Relaxed point defects in CoSbS (P213)

Each is one defect in a periodic cell, named by the atoms that it adds and removes. Nearby atoms may have rearranged, and its site needn't be the most stable one. Unless it was free, the lattice is the bulk crystal's, which may come from another functional.

One interstitial Cu atom (Co16CuS16Sb16, charge +1), loosely relaxed in r2SCAN:
49
Lattice="5.8319 -5.8319 -5.8319 5.8319 5.8319 -5.8319 5.8319 -5.8319 5.8319" pbc="T T T"
Co 11.568 -0.042 -11.401
S 12.342 -0.748 -9.416
Co 11.59 -2.817 -8.825
Co 8.575 -0.162 -8.542
S 9.528 -2.235 -8.05
Sb 10.923 0.716 -7.955
S 13.846 -5.118 -6.513
Sb 12.424 -2.168 -6.542
S 8.089 0.82 -6.46
Sb 6.561 3.678 -6.537
Cu 6.678 -3.914 -6.34
Co 8.957 -2.979 -5.944
Co 14.678 -3.042 -5.905
Co 11.775 -5.727 -5.714
Co 5.92 0.213 -5.715
S 10.977 -3.616 -5.1
S 5.116 2.217 -5.094
Sb 9.519 -6.603 -5.024
Sb 15.193 -6.633 -5.027
S 4.987 -3.737 -4.984
Sb 9.527 -0.723 -5.037
Sb 8.005 -3.658 -3.673
S 12.333 -6.509 -3.642
Sb 13.829 -3.666 -3.611
S 6.564 -0.739 -3.649
Sb 8.035 2.181 -3.622
Co 5.715 -2.842 -2.991
Co 11.572 -2.791 -3
Co 8.639 -5.93 -2.801
Co 2.896 -0.146 -2.84
Co 8.645 -0.116 -2.792
S 9.501 -8.053 -2.164
Sb 10.875 -5.014 -2.163
S 3.644 -2.219 -2.185
S 9.445 -2.215 -2.188
Sb 5.159 0.718 -2.184
Sb 10.896 0.683 -2.127
Sb 12.695 -7.484 -1.048
S 2.515 0.688 -0.829
S 8.037 -5.13 -0.695
Sb 6.559 -2.185 -0.732
Co 3.03 -2.993 -0.077
Co 8.822 -3.044 -0.098
Co 5.947 -5.727 0.142
Sb 9.527 -6.6 0.724
S 5.139 -3.641 0.742
S 6.569 -6.539 2.244
Sb 8.038 -3.71 2.157
Co 5.766 -2.821 2.82

One interstitial Cu atom (Co16CuS16Sb16, charge +3), loosely relaxed in r2SCAN:
49
Lattice="5.8319 -5.8319 -5.8319 5.8319 5.8319 -5.8319 5.8319 -5.8319 5.8319" pbc="T T T"
S 12.38 -0.744 -9.44
Co 11.583 -2.81 -8.832
Co 8.579 -0.172 -8.554
S 9.54 -2.245 -8.02
Sb 10.927 0.7 -7.98
Sb 12.454 -2.159 -6.565
S 13.83 -5.123 -6.525
S 8.091 0.803 -6.477
Sb 6.561 3.569 -6.549
Cu 6.866 -3.798 -6
Co 14.724 -3.067 -5.897
Co 9.032 -2.88 -5.89
Co 5.871 -5.837 -5.693
Co 11.754 -5.694 -5.739
Co 5.931 0.217 -5.707
S 10.977 -3.565 -5.089
S 5.087 2.207 -5.068
Sb 9.531 -6.611 -5.024
Sb 15.246 -6.616 -5.046
Sb 9.559 -0.654 -5.014
S 12.339 -6.484 -3.689
Sb 13.822 -3.668 -3.612
Sb 8.047 -3.644 -3.62
S 6.546 -0.715 -3.648
Sb 8.026 2.186 -3.627
Co 5.703 -2.844 -3.023
Co 11.559 -2.783 -3.011
Co 8.649 -5.936 -2.796
Co 8.622 -0.11 -2.785
S 9.508 -8.057 -2.177
Sb 10.878 -5.022 -2.174
S 3.649 -2.251 -2.182
S 9.464 -2.194 -2.16
Sb 5.086 0.72 -2.179
Sb 10.9 0.733 -2.166
Sb 12.665 -7.481 -1.119
S 2.114 0.313 -0.81
S 8.045 -5.126 -0.689
Sb 6.572 -2.179 -0.749
Co 3.051 -3.024 -0.074
Co 8.841 -3.04 -0.081
Co 5.974 -5.711 0.115
Sb 9.528 -6.583 0.736
S 5.143 -3.63 0.716
S 10.807 -9.545 0.842
S 6.549 -6.54 2.194
Sb 8.015 -3.707 2.183
Co 5.748 -2.801 2.781
Co 8.63 -6.018 3.004

One interstitial Cu atom (Co16CuS16Sb16, charge +2, atomic moments summing to 1 μB), relaxed in r2SCAN:
49
Lattice="5.8319 -5.8319 -5.8319 5.8319 5.8319 -5.8319 5.8319 -5.8319 5.8319" pbc="T T T"
Co 11.634 -0.008 -11.416
S 12.356 -0.752 -9.407
Co 11.587 -2.818 -8.817
Co 8.572 -0.173 -8.531
S 9.533 -2.256 -8.037
Sb 10.927 0.708 -7.951
Sb 6.894 -1.6 -6.892
S 13.846 -5.125 -6.513
Cu 6.612 -3.865 -6.465
Sb 12.439 -2.175 -6.537
S 8.103 0.833 -6.452
Sb 6.558 3.648 -6.54
Co 14.714 -3.057 -5.892
Co 8.937 -2.985 -5.929
Co 11.774 -5.722 -5.718
Co 5.919 0.228 -5.699
S 10.97 -3.618 -5.098
S 5.106 2.225 -5.076
Sb 9.523 -6.602 -5.011
Sb 15.212 -6.624 -5.029
S 4.999 -3.738 -4.974
Sb 9.536 -0.727 -5.035
Sb 8.004 -3.661 -3.666
S 12.333 -6.506 -3.649
Sb 13.826 -3.67 -3.6
S 6.564 -0.723 -3.643
Sb 8.036 2.18 -3.617
Co 11.596 -8.649 -3.011
Co 5.713 -2.835 -3.022
Co 11.568 -2.794 -3.003
Co 8.635 -5.933 -2.79
Co 2.879 -0.154 -2.835
Co 8.636 -0.127 -2.794
S 9.506 -8.056 -2.16
Sb 10.87 -5.017 -2.159
S 3.643 -2.22 -2.18
S 9.445 -2.224 -2.186
Sb 5.142 0.717 -2.175
Sb 10.882 0.664 -2.165
S 2.43 0.645 -0.813
S 8.036 -5.132 -0.688
Sb 6.562 -2.184 -0.734
Co 3.04 -2.991 -0.07
Co 8.834 -3.039 -0.096
Co 5.956 -5.729 0.14
Sb 9.528 -6.592 0.734
S 5.142 -3.638 0.743
S 6.576 -6.546 2.234
Sb 8.034 -3.71 2.157
